Relaxed structures from a DFT study of the gas-phase abstraction Sc(MeCp)3 + H → Sc(cyclo[C(CH2)CHCHCHCH])(MeCp)2 + H2

They can include metastable forms and fragments. Learned potentials proposed many of the starting structures.

A free molecule (18 C, 20 H and 1 Sc atoms, doublet), relaxed in ωB97X-D3(BJ):
39
pbc="F F F"
Sc 0.333 0.569 0.157
C -0.972 1.608 1.994
H -0.557 1.905 2.961
H -1.304 2.42 1.344
C -1.527 0.326 1.856
C -1.517 -0.735 2.849
H -1.171 -0.61 3.877
C -2.003 -1.894 2.271
H -2.126 -2.858 2.769
C -2.289 -1.63 0.898
H -2.717 -2.343 0.19
C -1.985 -0.282 0.618
H -2.37 0.266 -0.239
C -1.413 0.116 -2.876
H -1.011 -0.909 -2.846
H -1.498 0.407 -3.936
H -2.43 0.095 -2.457
C -0.528 1.08 -2.132
C 0.888 1.108 -2.174
H 1.515 0.417 -2.737
C 1.342 2.195 -1.38
H 2.381 2.479 -1.213
C 0.208 2.839 -0.841
H 0.217 3.706 -0.179
C -0.944 2.151 -1.3
H -1.978 2.399 -1.057
C 1.493 -2.385 -1.214
H 2.102 -3.296 -1.092
H 0.438 -2.699 -1.253
H 1.756 -1.941 -2.186
C 1.732 -1.422 -0.083
C 1.123 -1.482 1.2
H 0.379 -2.21 1.515
C 1.623 -0.417 1.985
H 1.334 -0.19 3.01
C 2.538 0.318 1.19
H 3.087 1.209 1.497
C 2.618 -0.317 -0.074
H 3.236 0.005 -0.912
